Relaxed structures: P-3m1 SiTe2(0001) on P-3m1 PtSe2(0001)

1 cell of SiTe2(0001) on 1 of PtSe2(0001), with [2-1-10] along [11-20]; the film is strained by −1.5% and −1.5% in the plane and +1.7% along its normal. The learned potential PET-MAD placed the film on the substrate, for up to three pairs of terminations. DFT then relaxed up to 6 Å on each side of the interface, with the rest of the substrate held and the rest of the film rigid, and the same atoms of each slab alone.

The interface (3 Pt, 6 Se, 2 Si and 4 Te atoms), relaxed in r2SCAN+rVV10:
15
Lattice="3.7303 0 0 -1.8651 3.2305 0 0 0 40.32" pbc="T T F"
Se 1.87 1.076 7.182
Pt -1.86 3.229 8.487
Se 0.003 2.152 9.773
Se 1.865 1.077 12.473
Pt 0 0 13.776
Se 0 2.154 15.079
Se 1.873 1.075 17.68
Pt -1.857 3.228 18.971
Se 0.008 2.151 20.275
Te 1.844 1.085 23.324
Si -0.015 2.159 24.946
Te 3.72 0.002 26.559
Te 0.039 2.118 30.08
Si -1.821 3.196 31.725
Te 1.911 1.04 33.354

The strained slab of P-3m1 SiTe2(0001) alone (2 Si and 4 Te atoms), relaxed in r2SCAN+rVV10:
6
Lattice="3.7303 0 0 -1.8651 3.2305 0 0 0 23.04" pbc="T T F"
Te 1.826 1.085 6.46
Si -0.025 2.154 8.079
Te 1.85 3.225 9.701
Te -0.014 2.143 13.176
Si 1.856 3.221 14.821
Te 1.857 1.065 16.449
